Relaxed point defects in OsSi (Pm-3m)

Each is one defect in a periodic cell, named by the atoms that it adds and removes. Nearby atoms may have rearranged, and its site needn't be the most stable one. Unless it was free, the lattice is the bulk crystal's, which may come from another functional.

One interstitial H atom (HOs16Si16), relaxed in r2SCAN with the lattice free:
33
Lattice="-5.8943 -5.8864 0 0 5.8864 -5.8906 0 -5.8864 -5.8906" pbc="T T T"
Si -4.418 -4.492 -10.453
Si -1.455 -1.456 -10.316
Os -2.939 -5.852 -8.846
H -4.418 -3.598 -8.846
Os -2.877 -2.894 -8.846
Os -0.003 0.034 -8.846
Si -4.418 -7.352 -7.379
Si -1.462 -4.4 -7.371
Si -1.455 -1.456 -7.376
Si -4.418 -1.431 -7.358
Si -1.481 1.487 -7.371
Si -4.418 -4.492 -7.239
Os -5.892 -8.825 -5.894
Os -2.934 -5.89 -5.89
Os -5.892 -2.938 -5.908
Os -2.944 -2.938 -5.908
Os -2.934 -0.003 -5.911
Os -0.008 -0.003 -5.89
Si -4.418 -7.317 -4.443
Si -4.418 -4.393 -4.41
Si -1.481 -4.4 -4.431
Si -4.418 -1.466 -4.423
Si -1.487 -1.456 -4.425
Si -1.462 1.487 -4.431
Os -5.891 -5.859 -2.955
Os -2.946 -5.859 -2.955
Os -5.878 -2.917 -2.955
Os -2.959 -2.917 -2.955
Os -0.065 -2.894 -2.955
Si -4.418 -4.393 -1.501
Si -1.487 -1.456 -1.486
Os -2.944 -2.938 -0.003
Os -0.008 -0.003 -0.02
